Relaxed structures: Re(0001) on Hf-ended SrHfO3(101) (orthorhombic perovskite structure)

The metal film is strained to fit the substrate, and the learned potential PET-MAD placed it. DFT then relaxed the substrate's upper half and the film's two nearest planes, with the rest of the film rigid.

The substrate's slab alone (24 Hf, 72 O and 24 Sr atoms), relaxed in r2SCAN+rVV10:
120
Lattice="0 -8.1393 0 16.3127 0 0 0 0 30.5153" pbc="T T F"
O 6.045 -7.808 5.519
O 14.201 -7.808 5.519
O 6.045 -4.402 5.519
O 14.201 -4.402 5.519
O 2.281 -3.724 5.5
O 10.437 -3.724 5.5
O 2.281 -0.348 5.5
O 10.438 -0.348 5.5
Sr 0.369 -2.035 5.574
Sr 4.061 -2.036 5.59
Sr 8.526 -2.035 5.574
Sr 12.217 -2.036 5.59
Sr 4.154 -6.105 5.717
Sr 7.92 -6.105 5.688
Sr 12.31 -6.105 5.717
Sr 16.077 -6.105 5.688
O 1.788 -6.105 7.154
O 9.945 -6.105 7.154
O 0.062 -3.698 7.348
O 8.219 -3.698 7.348
O 0.062 -0.373 7.348
O 8.219 -0.373 7.348
O 5.749 -2.035 7.35
O 13.905 -2.035 7.35
Hf 2.1 -8.119 7.498
Hf 10.256 -8.119 7.498
Hf 2.1 -4.091 7.498
Hf 6.171 -4.058 7.513
Hf 10.256 -4.091 7.498
Hf 14.327 -4.058 7.513
Hf 6.171 -0.013 7.513
Hf 14.327 -0.013 7.513
O 4.136 -7.763 7.739
O 12.293 -7.763 7.739
O 4.136 -4.447 7.738
O 12.293 -4.447 7.738
O 6.572 -6.105 7.79
O 14.728 -6.105 7.79
O 2.399 -2.035 7.832
O 10.555 -2.035 7.832
Sr 0.141 -2.035 9.475
Sr 4.247 -2.035 9.549
Sr 8.297 -2.035 9.475
Sr 12.403 -2.035 9.549
O 1.866 -7.838 9.585
O 10.022 -7.838 9.585
O 1.866 -4.372 9.585
O 10.022 -4.372 9.585
O 6.409 -3.755 9.592
O 14.565 -3.755 9.592
O 6.409 -0.316 9.592
O 14.565 -0.316 9.592
Sr 4.013 -6.105 9.701
Sr 8.139 -6.105 9.743
Sr 12.169 -6.105 9.701
Sr 16.295 -6.105 9.743
O 5.948 -6.104 11.267
O 14.104 -6.104 11.267
O 4.13 -3.784 11.391
O 12.287 -3.784 11.391
O 1.767 -2.034 11.365
O 9.923 -2.034 11.365
O 4.131 -0.284 11.391
O 12.287 -0.284 11.391
Hf 2.082 -4.062 11.611
Hf 6.18 -4.064 11.605
Hf 10.239 -4.062 11.611
Hf 14.337 -4.064 11.605
Hf 2.082 -0.007 11.611
Hf 6.18 -0.004 11.605
Hf 10.239 -0.007 11.611
Hf 14.337 -0.004 11.605
O 0.053 -7.83 11.862
O 8.209 -7.83 11.862
O 2.426 -6.104 11.901
O 10.583 -6.104 11.901
O 0.053 -4.377 11.862
O 8.209 -4.377 11.862
O 6.386 -2.034 12.01
O 14.542 -2.034 12.01
O 5.926 -7.823 13.66
O 14.083 -7.823 13.66
O 5.925 -4.379 13.66
O 14.081 -4.379 13.66
O 2.293 -3.724 13.673
O 10.45 -3.724 13.673
Sr 4.247 -2.034 13.676
Sr 12.404 -2.034 13.676
O 2.293 -0.345 13.673
O 10.449 -0.345 13.673
Sr 0.014 -6.103 13.838
Sr 8.171 -6.103 13.838
Sr 0.102 -2.034 13.752
Sr 8.259 -2.034 13.752
Sr 4.054 -6.103 13.876
Sr 12.21 -6.103 13.876
O 2.031 -6.103 15.45
O 10.187 -6.103 15.45
O 0.045 -4.026 15.395
O 8.201 -4.026 15.395
O 6.15 -2.033 15.4
O 14.306 -2.033 15.4
O 0.045 -0.04 15.395
O 8.202 -0.04 15.395
Hf 6.145 -8.102 15.587
Hf 14.302 -8.102 15.587
Hf 6.145 -4.102 15.588
Hf 14.302 -4.102 15.588
Hf 2.103 -4.004 15.608
Hf 10.259 -4.004 15.608
Hf 2.103 -0.063 15.608
Hf 10.259 -0.063 15.608
O 4.123 -8.089 15.78
O 12.279 -8.089 15.78
O 4.123 -4.116 15.782
O 12.279 -4.116 15.782
O 6.285 -6.102 15.916
O 14.442 -6.102 15.916
O 2.033 -2.033 16.039
O 10.189 -2.033 16.039

The strained film alone (84 Re atoms), relaxed in r2SCAN+rVV10:
84
Lattice="0 -8.1393 0 16.3127 0 0 0 0 30.5153" pbc="T T F"
Re 15.579 -8.067 18.185
Re 3.927 -7.679 18.185
Re 8.588 -7.292 18.185
Re 13.249 -6.904 18.185
Re 1.597 -6.517 18.185
Re 6.258 -6.129 18.185
Re 10.918 -5.741 18.185
Re 15.579 -5.354 18.185
Re 3.927 -4.966 18.185
Re 8.588 -4.579 18.185
Re 13.249 -4.191 18.185
Re 1.597 -3.803 18.185
Re 6.258 -3.416 18.185
Re 10.918 -3.028 18.185
Re 15.579 -2.641 18.185
Re 3.927 -2.253 18.185
Re 8.588 -1.866 18.185
Re 13.249 -1.478 18.185
Re 1.597 -1.09 18.185
Re 6.258 -0.703 18.185
Re 10.918 -0.315 18.185
Re 0.826 -7.91 20.318
Re 5.487 -7.522 20.318
Re 10.147 -7.134 20.318
Re 14.808 -6.747 20.318
Re 3.156 -6.359 20.318
Re 7.817 -5.972 20.318
Re 12.478 -5.584 20.318
Re 0.826 -5.196 20.318
Re 5.487 -4.809 20.318
Re 10.147 -4.421 20.318
Re 14.808 -4.034 20.318
Re 3.156 -3.646 20.318
Re 7.817 -3.259 20.318
Re 12.478 -2.871 20.318
Re 0.826 -2.483 20.318
Re 5.487 -2.096 20.318
Re 10.147 -1.708 20.318
Re 14.808 -1.321 20.318
Re 3.156 -0.933 20.318
Re 7.817 -0.545 20.318
Re 12.478 -0.158 20.318
Re 15.581 -8.062 22.641
Re 3.929 -7.674 22.641
Re 8.589 -7.286 22.641
Re 13.25 -6.899 22.641
Re 1.598 -6.511 22.641
Re 6.259 -6.124 22.641
Re 10.92 -5.736 22.641
Re 15.581 -5.349 22.641
Re 3.929 -4.961 22.641
Re 8.589 -4.573 22.641
Re 13.25 -4.186 22.641
Re 1.598 -3.798 22.641
Re 6.259 -3.411 22.641
Re 10.92 -3.023 22.641
Re 15.581 -2.635 22.641
Re 3.929 -2.248 22.641
Re 8.589 -1.86 22.641
Re 13.25 -1.473 22.641
Re 1.598 -1.085 22.641
Re 6.259 -0.698 22.641
Re 10.92 -0.31 22.641
Re 0.822 -7.932 24.866
Re 5.482 -7.545 24.866
Re 10.143 -7.157 24.866
Re 14.804 -6.77 24.866
Re 3.152 -6.382 24.866
Re 7.813 -5.994 24.866
Re 12.473 -5.607 24.866
Re 0.822 -5.219 24.866
Re 5.482 -4.832 24.866
Re 10.143 -4.444 24.866
Re 14.804 -4.057 24.866
Re 3.152 -3.669 24.866
Re 7.813 -3.281 24.866
Re 12.473 -2.894 24.866
Re 0.822 -2.506 24.866
Re 5.482 -2.119 24.866
Re 10.143 -1.731 24.866
Re 14.804 -1.343 24.866
Re 3.152 -0.956 24.866
Re 7.813 -0.568 24.866
Re 12.473 -0.181 24.866
